Relaxed structures: P63/mmc Ho(10-11) on P63/m Si3N4(10-10)

5 cells of Ho(10-11) on 5 of Si3N4(10-10), with [1-10-1] along [1-213]; the film is strained by −0.6% and −2.9% in the plane and +1.3% along its normal. The learned potential PET-MAD placed the film on the substrate, for up to three pairs of terminations. DFT then relaxed up to 6 Å on each side of the interface, with the rest of the substrate held and the rest of the film rigid, and the same atoms of each slab alone.

The interface (Ho50N120Si90), relaxed in r2SCAN+rVV10:
260
Lattice="2.9027 7.5971 0 -11.6109 7.5971 0 0 0 44.8" pbc="T T F"
N -3.626 3.792 6.641
N -0.723 3.792 6.641
N -9.431 11.389 6.641
N -6.529 11.389 6.641
N -3.626 11.389 6.641
N -9.435 6.566 6.76
N -6.533 6.566 6.76
N -3.63 6.566 6.76
N -0.727 6.566 6.76
N 2.175 6.566 6.76
Si -10.887 7.366 6.821
Si -7.984 7.366 6.821
Si -5.082 7.366 6.821
Si -2.179 7.366 6.821
Si 0.724 7.366 6.821
N -10.886 8.987 6.943
N -7.983 8.987 6.943
N -5.08 8.987 6.943
N -2.178 8.987 6.943
N 0.725 8.987 6.943
Si -0.726 2.332 7.348
Si -9.434 9.929 7.348
Si -6.531 9.929 7.348
Si -3.629 9.929 7.348
Si -0.726 9.929 7.348
Si -6.531 5.009 7.715
Si -3.628 5.009 7.715
Si -0.725 5.009 7.715
Si -9.433 12.606 7.715
Si -6.53 12.606 7.715
N -7.982 5.274 8.67
N -5.079 5.274 8.67
N -2.177 5.274 8.67
N 0.726 5.274 8.67
N -7.982 12.871 8.67
N -0.725 2.349 9.104
N -9.434 9.946 9.104
N -6.531 9.946 9.104
N -3.628 9.946 9.104
N -0.725 9.946 9.104
Si -2.177 2.409 10.047
Si 0.726 2.409 10.047
Si -7.982 10.006 10.047
Si -5.079 10.006 10.047
Si -2.177 10.006 10.047
Si -7.984 5.399 10.407
Si -5.081 5.399 10.407
Si -2.179 5.399 10.407
Si 0.724 5.399 10.407
Si -7.984 12.996 10.407
N -9.436 6.233 10.849
N -6.533 6.233 10.849
N -3.63 6.233 10.849
N -0.728 6.233 10.849
N 2.175 6.233 10.849
N -5.08 3.803 11.071
N -2.177 3.803 11.071
N 0.725 3.803 11.071
N -10.886 8.612 11.065
N -7.983 8.612 11.065
N -5.08 8.612 11.065
N -2.177 8.612 11.065
N 0.725 8.612 11.065
N -7.983 11.4 11.071
N -5.08 11.4 11.071
Si -9.434 7.812 11.558
Si -6.531 7.812 11.558
Si -3.628 7.812 11.558
Si -0.726 7.812 11.558
Si 2.177 7.812 11.558
Si -5.08 3.583 12.794
Si -2.177 3.583 12.794
Si 0.726 3.583 12.794
Si -7.983 11.18 12.794
Si -5.08 11.18 12.794
N -3.628 2.776 13.293
N -0.726 2.776 13.293
N -9.434 7.597 13.272
N -6.531 7.597 13.272
N -3.628 7.597 13.272
N -0.726 7.597 13.272
N 2.177 7.597 13.272
N -9.434 10.373 13.293
N -6.531 10.373 13.293
N -3.628 10.373 13.293
N -5.08 5.169 13.494
N -2.177 5.169 13.494
N 0.726 5.169 13.494
N -7.983 12.766 13.494
N -5.08 12.766 13.494
Si -6.531 6.005 13.943
Si -3.628 6.005 13.943
Si -0.726 6.005 13.943
Si 2.177 6.005 13.943
Si -6.531 13.602 13.943
Si -0.726 1.377 14.316
Si -9.434 8.974 14.316
Si -6.531 8.974 14.316
Si -3.628 8.974 14.316
Si -0.726 8.974 14.316
N -10.885 9.003 15.264
N -7.983 9.003 15.264
N -5.08 9.003 15.264
N -2.177 9.003 15.264
N 0.726 9.003 15.264
N -9.434 6.191 15.666
N -6.531 6.191 15.666
N -3.628 6.191 15.666
N -0.726 6.191 15.666
N 2.177 6.191 15.666
Si -7.983 6.22 16.615
Si -5.08 6.22 16.615
Si -2.177 6.22 16.615
Si 0.726 6.22 16.615
Si -7.983 13.817 16.615
Si -2.177 1.592 16.988
Si -10.885 9.189 16.988
Si -7.983 9.189 16.988
Si -5.08 9.189 16.988
Si -2.177 9.189 16.988
N -3.628 2.428 17.437
N -0.726 2.428 17.437
N -9.434 10.025 17.437
N -6.531 10.025 17.437
N -3.628 10.025 17.437
N -5.08 4.821 17.638
N -2.177 4.821 17.638
N 0.726 4.821 17.638
N -7.983 12.418 17.638
N -5.08 12.418 17.638
N -10.885 7.597 17.658
N -7.983 7.597 17.658
N -5.08 7.597 17.658
N -2.177 7.597 17.658
N 0.726 7.597 17.658
Si -3.628 4.014 18.137
Si -0.726 4.014 18.137
Si -9.434 11.611 18.137
Si -6.531 11.611 18.137
Si -3.628 11.611 18.137
Si -10.885 7.382 19.373
Si -7.983 7.382 19.373
Si -5.08 7.382 19.373
Si -2.177 7.382 19.373
Si 0.726 7.382 19.373
N -3.636 3.802 19.841
N -0.725 3.798 19.839
N -9.437 6.573 19.87
N -6.527 6.573 19.865
N -3.628 6.574 19.873
N -0.725 6.576 19.877
N 2.177 6.575 19.883
N -9.429 11.389 19.859
N -6.53 11.391 19.866
N -3.627 11.4 19.851
N -10.876 8.967 20.066
N -7.978 8.961 20.084
N -5.087 8.964 20.084
N -2.189 8.968 20.062
N 0.722 8.972 20.052
Si -0.723 2.205 20.499
Si -9.423 9.796 20.544
Si -3.639 9.808 20.525
Si -0.735 9.805 20.497
Si -6.535 9.799 20.566
Si -6.524 5.182 20.892
Si -3.628 5.173 20.887
Si -0.729 5.168 20.884
Si -9.433 12.767 20.901
Si -6.529 12.778 20.899
N -2.18 5.188 21.828
N 0.72 5.189 21.843
N -7.972 5.252 21.837
N -5.071 5.212 21.855
N -7.984 12.801 21.86
N -3.647 2.426 22.207
N -0.727 2.399 22.206
N -3.645 10.032 22.238
N -9.412 9.962 22.278
N -6.541 9.979 22.3
Si -2.193 2.389 23.137
Si 0.715 2.351 23.174
Si -5.068 10.054 23.247
Si -2.191 10.066 23.172
Si -7.983 9.986 23.294
Si -2.17 5.214 23.557
Si 0.671 5.213 23.567
Si -7.971 5.326 23.561
Si -5.04 5.264 23.585
Si -7.97 12.841 23.591
N -0.753 6.086 24.036
N 2.141 5.986 24.136
N -6.491 6.128 24.092
N -3.577 6.084 24.11
N -10.963 8.482 24.093
N 0.745 8.503 24.058
N -2.154 8.593 24.102
N -6.541 13.696 24.094
N -5.045 8.583 24.188
N -5.088 3.732 24.346
N -2.154 3.665 24.278
N 0.677 3.654 24.311
N -7.996 8.542 24.296
N -5.072 11.398 24.289
N -7.987 11.316 24.396
Si 2.133 7.642 24.747
Si -0.721 7.713 24.679
Si -3.594 7.758 24.736
Si -9.512 7.721 24.804
Si -6.473 7.762 24.807
Ho -0.876 2.697 25.893
Ho -6.305 11.579 26.147
Ho -9.609 11.917 26.117
Ho -1.795 9.9 26.19
Ho -6.203 5.301 26.393
Ho -2.697 5.744 26.675
Ho -8.085 8.698 26.992
Ho -4.791 8.402 27.194
Ho 0.304 7.607 27.342
Ho -7.918 14.643 27.317
Ho -0.195 4.739 29.057
Ho -8.257 6.278 29.343
Ho -3.671 10.812 29.254
Ho -3.069 3.031 29.395
Ho -10.211 9.375 29.36
Ho -2.004 7.668 29.489
Ho -8.293 12.121 29.477
Ho -4.856 6.053 29.657
Ho -6.598 9.216 29.889
Ho 1.574 7.574 30.078
Ho -0.591 2.432 32.019
Ho -2.332 5.471 32.019
Ho -10.46 6.99 32.019
Ho -4.074 8.509 32.019
Ho -5.816 11.548 32.019
Ho -5.304 3.851 32.453
Ho 1.082 5.37 32.453
Ho -7.045 6.89 32.453
Ho -0.659 8.409 32.453
Ho -8.787 9.929 32.453
Ho -2.786 3.222 34.867
Ho -4.528 6.261 34.867
Ho 1.858 7.781 34.867
Ho -6.269 9.3 34.867
Ho -8.011 12.339 34.867
Ho 0.638 3.133 35.319
Ho -1.104 6.172 35.319
Ho -9.231 7.691 35.319
Ho -2.845 9.211 35.319
Ho -4.587 12.25 35.319
Ho -4.942 4.029 37.559
Ho 1.444 5.548 37.559
Ho -6.684 7.068 37.559
Ho -0.298 8.587 37.559
Ho -8.426 10.107 37.559
Ho 0.22 0.937 37.996
Ho -1.522 3.976 37.996
Ho -3.263 7.014 37.996
Ho -5.005 10.053 37.996
Ho -6.746 13.092 37.996

The strained slab of P63/mmc Ho(10-11) alone (Ho50), relaxed in r2SCAN+rVV10:
50
Lattice="2.9027 7.5971 0 -11.6109 7.5971 0 0 0 25.6" pbc="T T F"
Ho -6.084 5.71 7.256
Ho 0.302 7.229 7.256
Ho -7.826 8.748 7.255
Ho -1.44 10.268 7.255
Ho -9.567 11.787 7.257
Ho -0.986 2.566 7.636
Ho -2.728 5.604 7.637
Ho -10.855 7.124 7.638
Ho -4.47 8.643 7.637
Ho -6.211 11.682 7.637
Ho -0.188 4.981 9.839
Ho -8.315 6.5 9.839
Ho -1.929 8.02 9.839
Ho -10.057 9.539 9.839
Ho -3.671 11.059 9.839
Ho -3.133 3.37 10.281
Ho -4.875 6.409 10.282
Ho 1.511 7.928 10.282
Ho -6.617 9.447 10.281
Ho -8.358 12.487 10.282
Ho -0.602 2.741 12.585
Ho -2.344 5.78 12.585
Ho -10.471 7.299 12.585
Ho -4.085 8.819 12.585
Ho -5.827 11.858 12.585
Ho -5.315 4.16 13.019
Ho 1.071 5.68 13.019
Ho -7.057 7.199 13.019
Ho -0.671 8.719 13.019
Ho -8.798 10.238 13.019
Ho -2.797 3.532 15.432
Ho -4.539 6.571 15.432
Ho 1.847 8.09 15.432
Ho -6.281 9.609 15.432
Ho -8.022 12.648 15.432
Ho 0.627 3.442 15.885
Ho -7.501 4.962 15.885
Ho -1.115 6.481 15.885
Ho -9.243 8.001 15.885
Ho -2.857 9.52 15.885
Ho -4.954 4.338 18.125
Ho 1.432 5.858 18.125
Ho -6.695 7.377 18.125
Ho -0.309 8.897 18.125
Ho -8.437 10.416 18.125
Ho 0.209 1.246 18.562
Ho -1.533 4.285 18.562
Ho -3.274 7.324 18.562
Ho -5.016 10.363 18.562
Ho -6.758 13.401 18.562
